Relaxed structures: Cmcm CrB(010) on R-3m Bi2Te3(0001)

12 cells of CrB(010) on 6 of Bi2Te3(0001), with [100] along [1-210]; the film is strained by +3.1% and −3.7% in the plane and +0.3% along its normal. The learned potential PET-MAD placed the film on the substrate, for up to three pairs of terminations. DFT then relaxed up to 6 Å on each side of the interface, with the rest of the substrate held and the rest of the film rigid, and the same atoms of each slab alone.

The interface (72 B, 36 Bi, 72 Cr and 54 Te atoms), relaxed in r2SCAN+rVV10:
234
Lattice="-8.7864 0 0 2.1966 -11.4138 0 0 0 56" pbc="T T F"
Te -6.583 -11.409 7.538
Te -2.189 -11.409 7.538
Te -4.386 -7.604 7.538
Te 0.007 -7.604 7.538
Te -6.583 -3.8 7.538
Te -2.189 -3.8 7.538
Bi -4.386 -10.141 9.245
Bi 0.007 -10.141 9.245
Bi -6.583 -6.336 9.245
Bi -2.19 -6.336 9.245
Bi -4.386 -2.531 9.245
Bi 0.007 -2.531 9.245
Te -6.586 -8.873 11.31
Te -2.193 -8.873 11.31
Te -4.39 -5.069 11.31
Te 0.003 -5.069 11.31
Te -6.586 -1.264 11.31
Te -2.193 -1.264 11.31
Bi -4.393 -7.609 13.346
Bi 0 -7.609 13.346
Bi -6.59 -3.805 13.346
Bi -2.197 -3.805 13.346
Bi -4.393 0 13.346
Bi 0 0 13.346
Te -4.393 -10.146 15.065
Te 0 -10.146 15.065
Te -6.59 -6.341 15.065
Te -2.197 -6.341 15.065
Te -4.393 -2.536 15.065
Te 0 -2.536 15.065
Te -6.59 -8.877 18.077
Te -2.197 -8.877 18.077
Te -4.393 -5.073 18.077
Te 0 -5.073 18.077
Te -6.59 -1.268 18.077
Te -2.197 -1.268 18.077
Bi -4.393 -7.609 19.796
Bi 0 -7.609 19.796
Bi -6.59 -3.805 19.796
Bi -2.197 -3.805 19.796
Bi -4.393 0 19.796
Bi 0 0 19.796
Te -4.393 -10.146 21.835
Te 0 -10.146 21.835
Te -6.59 -6.341 21.835
Te -2.197 -6.341 21.835
Te -4.393 -2.536 21.835
Te 0 -2.536 21.835
Bi -6.59 -8.877 23.873
Bi -2.197 -8.877 23.873
Bi -4.393 -5.073 23.873
Bi 0 -5.073 23.873
Bi -6.59 -1.268 23.873
Bi -2.197 -1.268 23.873
Te -4.393 -7.609 25.592
Te 0 -7.609 25.592
Te -6.59 -3.805 25.592
Te -2.197 -3.805 25.592
Te -4.393 0 25.592
Te 0 0 25.592
Te -4.393 -10.146 28.605
Te 0 -10.146 28.605
Te -6.59 -6.341 28.605
Te -2.197 -6.341 28.605
Te -4.393 -2.536 28.605
Te 0 -2.536 28.605
Bi -6.59 -8.877 30.324
Bi -2.197 -8.877 30.324
Bi -4.393 -5.073 30.324
Bi 0 -5.073 30.324
Bi -6.59 -1.268 30.324
Bi -2.197 -1.268 30.324
Te -6.58 -11.38 32.346
Te -4.347 -7.615 32.272
Te -6.605 -3.785 32.266
Te -2.186 -11.403 32.415
Te 0.057 -7.571 32.455
Te -2.202 -3.873 32.541
Bi -6.546 -6.313 33.928
Bi -0.028 -2.377 34.018
Bi -4.381 -2.372 34.075
Te -4.274 -9.222 36.119
Te 0.189 -4.848 36.109
Te -2.191 -2.229 36.268
Bi -1.734 -10.892 36.436
Bi -1.606 -7.535 36.416
Bi 1.709 -10.888 36.474
Te -4.166 -5.058 36.738
Te -6.588 -1.986 36.75
Te -6.951 -7.607 36.783
Cr 0.132 -9.198 38.45
Cr -5.71 -9.206 38.497
Cr -2.849 -9.22 38.508
Cr 0.3 -6.348 38.508
Cr -2.472 -3.517 38.544
Cr 0.509 -3.536 38.515
Cr -2.252 -0.692 38.493
Cr -5.551 -6.352 38.59
Cr -2.668 -6.342 38.582
Cr -5.37 -3.515 38.58
Cr -8.082 -0.679 38.576
Cr -5.199 -0.675 38.588
B -4.361 -10.655 39.142
B -1.437 -10.648 39.115
B 1.497 -10.65 39.126
B -1.266 -7.787 39.117
B -6.92 -4.935 39.148
B -1.092 -4.936 39.105
B -3.822 -2.088 39.141
B -0.859 -2.099 39.105
B -7.112 -7.789 39.222
B -4.181 -7.78 39.151
B -6.737 -2.093 39.246
B -4.013 -4.934 39.252
B -4.273 -9.219 40.132
B -1.333 -9.218 40.097
B 1.569 -9.234 40.132
B -1.163 -6.365 40.124
B -0.975 -3.514 40.099
B -3.706 -0.653 40.125
B -0.799 -0.664 40.114
B -7.032 -6.355 40.158
B -4.093 -6.374 40.195
B -6.853 -3.524 40.163
B -3.895 -3.497 40.168
B -6.645 -0.648 40.186
Cr -5.835 -10.637 40.784
Cr -2.885 -10.633 40.787
Cr 0.03 -10.639 40.774
Cr -5.65 -7.805 40.8
Cr -2.708 -7.805 40.787
Cr 0.198 -7.802 40.789
Cr -5.479 -4.935 40.821
Cr -2.516 -4.929 40.815
Cr 0.378 -4.941 40.775
Cr -8.226 -2.092 40.809
Cr -5.263 -2.083 40.819
Cr -2.334 -2.08 40.775
Cr -4.272 -9.22 42.421
Cr -1.343 -9.22 42.412
Cr 1.582 -9.22 42.418
Cr -7.022 -6.368 42.424
Cr -4.089 -6.366 42.431
Cr -1.16 -6.367 42.417
Cr -6.839 -3.508 42.428
Cr -3.901 -3.512 42.427
Cr -0.978 -3.51 42.415
Cr -6.649 -0.656 42.428
Cr -3.719 -0.654 42.415
Cr -0.796 -0.657 42.415
B -5.828 -10.645 43.048
B -2.9 -10.645 43.048
B 0.029 -10.645 43.048
B -5.645 -7.792 43.048
B -2.717 -7.792 43.048
B 0.212 -7.792 43.048
B -5.462 -4.938 43.048
B -2.533 -4.938 43.048
B 0.395 -4.938 43.048
B -8.208 -2.085 43.048
B -5.279 -2.085 43.048
B -2.35 -2.085 43.048
B -5.737 -9.218 44.065
B -2.808 -9.218 44.065
B 0.121 -9.218 44.065
B -5.554 -6.365 44.065
B -2.625 -6.365 44.065
B 0.304 -6.365 44.065
B -5.371 -3.511 44.065
B -2.442 -3.511 44.065
B 0.487 -3.511 44.065
B -8.117 -0.658 44.065
B -5.188 -0.658 44.065
B -2.259 -0.658 44.065
Cr -4.362 -10.644 44.691
Cr -1.433 -10.644 44.691
Cr 1.495 -10.644 44.691
Cr -7.108 -7.791 44.691
Cr -4.179 -7.791 44.691
Cr -1.25 -7.791 44.691
Cr -6.925 -4.937 44.691
Cr -3.996 -4.937 44.691
Cr -1.067 -4.937 44.691
Cr -6.742 -2.084 44.691
Cr -3.813 -2.084 44.691
Cr -0.884 -2.084 44.691
Cr -5.736 -9.218 46.294
Cr -2.807 -9.218 46.294
Cr 0.122 -9.218 46.294
Cr -5.553 -6.364 46.294
Cr -2.624 -6.364 46.294
Cr 0.305 -6.364 46.294
Cr -5.37 -3.511 46.294
Cr -2.441 -3.511 46.294
Cr 0.488 -3.511 46.294
Cr -8.115 -0.657 46.294
Cr -5.187 -0.657 46.294
Cr -2.258 -0.657 46.294
B -4.364 -10.645 46.949
B -1.435 -10.645 46.949
B 1.494 -10.645 46.949
B -7.11 -7.791 46.949
B -4.181 -7.791 46.949
B -1.252 -7.791 46.949
B -6.926 -4.938 46.949
B -3.998 -4.938 46.949
B -1.069 -4.938 46.949
B -6.743 -2.084 46.949
B -3.815 -2.084 46.949
B -0.886 -2.084 46.949
B -4.27 -9.218 48.024
B -1.341 -9.218 48.024
B 1.587 -9.218 48.024
B -7.016 -6.364 48.024
B -4.087 -6.364 48.024
B -1.158 -6.364 48.024
B -6.833 -3.511 48.024
B -3.904 -3.511 48.024
B -0.975 -3.511 48.024
B -6.65 -0.657 48.024
B -3.721 -0.657 48.024
B -0.792 -0.657 48.024
Cr -5.828 -10.644 48.468
Cr -2.899 -10.644 48.468
Cr 0.03 -10.644 48.468
Cr -5.645 -7.791 48.468
Cr -2.716 -7.791 48.468
Cr 0.213 -7.791 48.468
Cr -5.462 -4.937 48.468
Cr -2.533 -4.937 48.468
Cr 0.396 -4.937 48.468
Cr -8.207 -2.084 48.468
Cr -5.278 -2.084 48.468
Cr -2.35 -2.084 48.468

The strained slab of Cmcm CrB(010) alone (72 B and 72 Cr atoms), relaxed in r2SCAN+rVV10:
144
Lattice="-8.7864 0 0 2.1966 -11.4138 0 0 0 23.04" pbc="T T F"
Cr -5.706 -9.199 6.613
Cr -2.777 -9.199 6.613
Cr 0.152 -9.199 6.614
Cr -5.523 -6.345 6.613
Cr -2.594 -6.345 6.613
Cr 0.335 -6.345 6.613
Cr -5.34 -3.492 6.614
Cr -2.411 -3.492 6.614
Cr 0.518 -3.492 6.613
Cr -8.085 -0.638 6.613
Cr -5.157 -0.638 6.614
Cr -2.228 -0.638 6.614
B -4.333 -10.625 7.035
B -1.404 -10.625 7.035
B 1.525 -10.625 7.035
B -7.079 -7.772 7.035
B -4.15 -7.772 7.035
B -1.221 -7.772 7.035
B -6.896 -4.918 7.035
B -3.967 -4.918 7.035
B -1.038 -4.918 7.035
B -6.713 -2.065 7.035
B -3.784 -2.065 7.035
B -0.855 -2.065 7.035
B -4.241 -9.199 8.102
B -1.313 -9.199 8.102
B 1.616 -9.199 8.102
B -6.987 -6.345 8.102
B -4.059 -6.345 8.102
B -1.13 -6.345 8.102
B -6.804 -3.492 8.102
B -3.875 -3.492 8.103
B -0.947 -3.492 8.102
B -6.621 -0.638 8.102
B -3.692 -0.638 8.102
B -0.763 -0.638 8.102
Cr -5.797 -10.625 8.776
Cr -2.869 -10.625 8.776
Cr 0.06 -10.625 8.776
Cr -5.614 -7.772 8.776
Cr -2.686 -7.772 8.776
Cr 0.243 -7.772 8.776
Cr -5.431 -4.919 8.776
Cr -2.502 -4.919 8.776
Cr 0.426 -4.919 8.776
Cr -8.177 -2.065 8.776
Cr -5.248 -2.065 8.776
Cr -2.319 -2.065 8.776
Cr -4.241 -9.199 10.384
Cr -1.313 -9.199 10.384
Cr 1.616 -9.199 10.384
Cr -6.987 -6.345 10.384
Cr -4.058 -6.345 10.384
Cr -1.13 -6.345 10.384
Cr -6.804 -3.492 10.384
Cr -3.875 -3.492 10.384
Cr -0.947 -3.492 10.384
Cr -6.621 -0.638 10.384
Cr -3.692 -0.638 10.384
Cr -0.764 -0.638 10.384
B -5.798 -10.626 11.013
B -2.869 -10.626 11.013
B 0.06 -10.626 11.013
B -5.614 -7.772 11.013
B -2.686 -7.772 11.013
B 0.243 -7.772 11.013
B -5.431 -4.919 11.013
B -2.503 -4.919 11.013
B 0.426 -4.919 11.013
B -8.177 -2.065 11.013
B -5.248 -2.065 11.013
B -2.32 -2.065 11.013
B -5.706 -9.199 12.03
B -2.777 -9.199 12.03
B 0.152 -9.199 12.03
B -5.523 -6.346 12.03
B -2.594 -6.346 12.03
B 0.335 -6.346 12.03
B -5.34 -3.492 12.03
B -2.411 -3.492 12.03
B 0.518 -3.492 12.03
B -8.086 -0.639 12.03
B -5.157 -0.639 12.03
B -2.228 -0.639 12.03
Cr -4.331 -10.624 12.656
Cr -1.402 -10.624 12.656
Cr 1.526 -10.624 12.656
Cr -7.077 -7.771 12.656
Cr -4.148 -7.771 12.656
Cr -1.219 -7.771 12.656
Cr -6.894 -4.918 12.656
Cr -3.965 -4.918 12.656
Cr -1.036 -4.918 12.656
Cr -6.711 -2.064 12.656
Cr -3.782 -2.064 12.656
Cr -0.853 -2.064 12.656
Cr -5.705 -9.198 14.259
Cr -2.776 -9.198 14.259
Cr 0.153 -9.198 14.259
Cr -5.522 -6.345 14.259
Cr -2.593 -6.345 14.259
Cr 0.336 -6.345 14.259
Cr -5.339 -3.491 14.259
Cr -2.41 -3.491 14.259
Cr 0.519 -3.491 14.259
Cr -8.085 -0.638 14.259
Cr -5.156 -0.638 14.259
Cr -2.227 -0.638 14.259
B -4.333 -10.625 14.914
B -1.404 -10.625 14.914
B 1.525 -10.625 14.914
B -7.079 -7.772 14.914
B -4.15 -7.772 14.914
B -1.221 -7.772 14.914
B -6.896 -4.918 14.914
B -3.967 -4.918 14.914
B -1.038 -4.918 14.914
B -6.713 -2.065 14.914
B -3.784 -2.065 14.914
B -0.855 -2.065 14.914
B -4.239 -9.198 15.989
B -1.31 -9.198 15.989
B 1.618 -9.198 15.989
B -6.985 -6.345 15.989
B -4.056 -6.345 15.989
B -1.127 -6.345 15.989
B -6.802 -3.491 15.989
B -3.873 -3.491 15.989
B -0.944 -3.491 15.989
B -6.619 -0.638 15.989
B -3.69 -0.638 15.989
B -0.761 -0.638 15.989
Cr -5.797 -10.625 16.433
Cr -2.868 -10.625 16.433
Cr 0.061 -10.625 16.433
Cr -5.614 -7.771 16.433
Cr -2.685 -7.771 16.433
Cr 0.244 -7.771 16.433
Cr -5.431 -4.918 16.433
Cr -2.502 -4.918 16.433
Cr 0.427 -4.918 16.433
Cr -8.176 -2.064 16.433
Cr -5.248 -2.064 16.433
Cr -2.319 -2.064 16.433
